Relaxed structures from a DFT study of Si vacancy in CoSi (P213)

They can include metastable forms and reference structures, such as a clean host or a free molecule. Learned potentials proposed many of the starting structures, and made any amorphous part.

A periodic cell (Co64Si63, net moment 4.7 μB), relaxed in r2SCAN:
127
Lattice="8.7646 8.7646 0 8.7646 0 8.7646 8.7646 -8.7646 0" pbc="T T T"
Co 9.397 -8.132 0.632
Co 9.388 -3.757 0.647
Co 13.779 -3.773 0.643
Co 5.022 -3.74 0.641
Co 5.008 0.647 0.623
Co 9.4 0.636 0.635
Co 13.783 0.631 0.642
Co 9.406 5.018 0.631
Si 10.271 -5.891 0.689
Si 5.886 -1.498 0.689
Si 10.267 -1.518 0.693
Si 14.649 -1.518 0.696
Si 5.893 2.871 0.685
Si 10.272 2.878 0.687
Si 14.648 2.878 0.686
Si 10.271 7.258 0.68
Co 12.506 -5.947 1.537
Si 7.253 -3.692 1.51
Si 2.873 0.689 1.506
Si 7.247 0.693 1.503
Si 11.642 0.686 1.508
Si 16.022 0.68 1.506
Si 7.27 5.072 1.496
Si 11.64 5.07 1.503
Co 8.128 -5.936 1.552
Si 11.672 -3.729 1.577
Co 3.741 -1.553 1.551
Co 12.511 -1.559 1.564
Co 16.895 -1.558 1.558
Co 8.116 -1.546 1.555
Co 8.132 2.819 1.553
Co 12.51 2.829 1.556
Co 10.301 -5.023 2.818
Co 14.753 -4.996 2.809
Co 5.921 -0.61 2.832
Co 10.317 -0.632 2.819
Co 14.696 -0.645 2.825
Co 19.081 -0.636 2.828
Co 10.32 3.746 2.829
Co 14.697 3.746 2.83
Si 9.449 -2.872 2.871
Si 13.778 -2.94 2.906
Si 9.451 1.508 2.878
Si 13.834 1.503 2.876
Si 18.218 1.506 2.873
Si 5.036 1.577 2.908
Si 9.451 5.883 2.878
Si 13.831 5.894 2.876
Co 11.582 -7.228 3.741
Co 7.202 -2.819 3.744
Si 8.069 -0.678 3.695
Si 12.467 -0.673 3.693
Si 16.836 -0.689 3.696
Co 7.205 1.564 3.746
Co 11.593 1.556 3.746
Co 15.976 1.551 3.741
Si 8.091 3.693 3.703
Si 12.462 3.698 3.698
Si 16.834 3.696 3.693
Co 11.594 5.933 3.746
Si 12.458 8.07 3.696
Co 11.573 -2.776 3.768
Co 15.96 -2.839 3.75
Co 13.756 -8.121 5.014
Si 14.59 -5.858 5.014
Co 9.408 -3.75 4.992
Co 13.788 -3.741 5.024
Co 18.17 -3.743 5.025
Co 9.395 0.642 5.018
Co 13.789 0.641 5.022
Co 18.176 0.623 5.008
Si 19.105 2.908 5.036
Co 13.784 5.02 5.02
Si 10.26 -1.494 5.072
Si 14.652 -1.504 5.063
Si 19.039 -1.511 5.073
Si 10.267 2.876 5.07
Si 14.659 2.876 5.066
Si 14.647 7.264 5.068
Si 11.671 -3.751 5.825
Co 16.884 -5.94 5.932
Si 16.024 -3.702 5.888
Co 8.126 -1.555 5.935
Co 12.514 -1.569 5.925
Co 16.892 -1.557 5.933
Co 21.273 -1.563 5.945
Si 7.246 0.696 5.885
Si 11.643 0.686 5.883
Si 16.031 0.688 5.886
Si 20.4 0.684 5.893
Co 12.51 2.83 5.933
Co 16.919 2.832 5.921
Si 11.64 5.066 5.894
Si 16.028 5.068 5.883
Co 12.533 -5.956 5.989
Co 14.69 -5.014 7.196
Co 19.08 -5.023 7.211
Co 10.322 -0.634 7.207
Co 14.698 -0.637 7.208
Co 19.084 -0.649 7.219
Co 23.464 -0.639 7.209
Si 18.221 1.503 7.247
Co 14.71 3.744 7.202
Co 19.093 3.746 7.205
Si 18.225 5.885 7.247
Si 13.827 -2.877 7.26
Si 18.218 -2.879 7.267
Si 9.445 1.506 7.258
Si 13.837 1.51 7.253
Si 22.601 1.495 7.27
Si 13.832 5.883 7.264
Co 15.971 -7.207 8.131
Si 16.84 -5.069 8.071
Co 11.589 -2.833 8.12
Co 15.972 -2.831 8.128
Si 12.46 -0.693 8.075
Si 16.842 -0.687 8.078
Si 21.224 -0.696 8.087
Co 11.592 1.552 8.128
Co 15.983 1.555 8.116
Co 20.348 1.553 8.132
Si 12.46 3.693 8.07
Si 16.851 3.695 8.069
Si 21.222 3.703 8.092
Co 15.974 5.935 8.126
Si 16.841 8.077 8.077
Co 20.361 -2.843 8.155
